Relaxed structures from a DFT study of the aqueous cleavage of the Ge-N bond of Ge(OH)3-NH2 (a cluster model of the oxidised surface of a nitride of Ge) by HF; 3 further explicit waters

They can include metastable forms and fragments. Learned potentials proposed many of the starting structures.

The reactants' complex (1 F, 1 Ge, 12 H, 1 N and 6 O atoms, singlet), relaxed in B3LYP-D4 in a continuum of water:
21
pbc="F F F"
O 0.436 1.04 -1.837
Ge -0.618 1.601 -0.551
O 0.039 1.709 1.073
O -1.226 3.219 -0.899
N -2.088 0.351 -0.467
F -1.016 -1.912 0.23
O 1.031 -1.509 -1.402
O 0.491 -0.782 1.978
O 2.886 -1.256 0.696
H 0.696 0.072 -1.715
H 0.225 0.81 1.469
H -1.433 3.355 -1.838
H -1.715 -0.62 -0.184
H -2.56 0.269 -1.376
H 1.778 -1.456 -0.764
H -2.79 0.647 0.222
H 0.254 -1.751 -0.833
H 0.255 -1.009 2.89
H -0.133 -1.294 1.381
H 2.113 -1.063 1.277
H 3.376 -0.422 0.647

The products' complex (1 F, 1 Ge, 12 H, 1 N and 6 O atoms, singlet), relaxed in B3LYP-D4 in a continuum of water:
21
pbc="F F F"
O 0.729 -1.263 -0.619
Ge 1.719 0.215 -0.084
O 0.942 0.104 1.553
O 0.966 1.279 -1.356
N -1.866 0.11 1.22
F 2.68 1.73 0.537
O -1.444 -2.564 0.323
O -1.754 1.57 -1.205
O 3.292 -0.598 -0.442
H 0.939 -1.518 -1.529
H 1.302 0.802 2.123
H 1.36 2.166 -1.309
H -2.509 0.415 1.956
H -0.873 0.205 1.522
H -1.989 0.682 0.353
H -1.948 -2.882 -0.441
H -2.013 -0.891 0.984
H -0.777 1.456 -1.317
H -2.149 1.113 -1.963
H -0.63 -2.142 -0.061
H 4.021 0.012 -0.246

An intermediate (1 F, 1 Ge, 12 H, 1 N and 6 O atoms, singlet), relaxed in B3LYP-D4 in a continuum of water:
21
pbc="F F F"
O -0.398 -3.067 0.709
Ge 0.425 -1.504 0.378
O 0.738 -0.356 1.738
O 0.817 -1.037 -1.323
N -1.392 -0.667 0.143
F 2.109 -2.268 0.592
O -1.295 2.189 -0.509
O 0.381 1.374 -2.574
O 0.503 2.382 1.599
H 0.256 -3.764 0.88
H 1.607 -0.537 2.132
H 1.705 -1.349 -1.561
H -1.905 -1.13 -0.614
H -1.951 -0.777 0.994
H 0.531 0.488 -2.165
H -0.671 2.378 0.229
H -1.359 0.348 -0.08
H -0.08 1.194 -3.407
H -0.718 2.014 -1.288
H 0.118 2.688 2.434
H 0.579 1.402 1.694
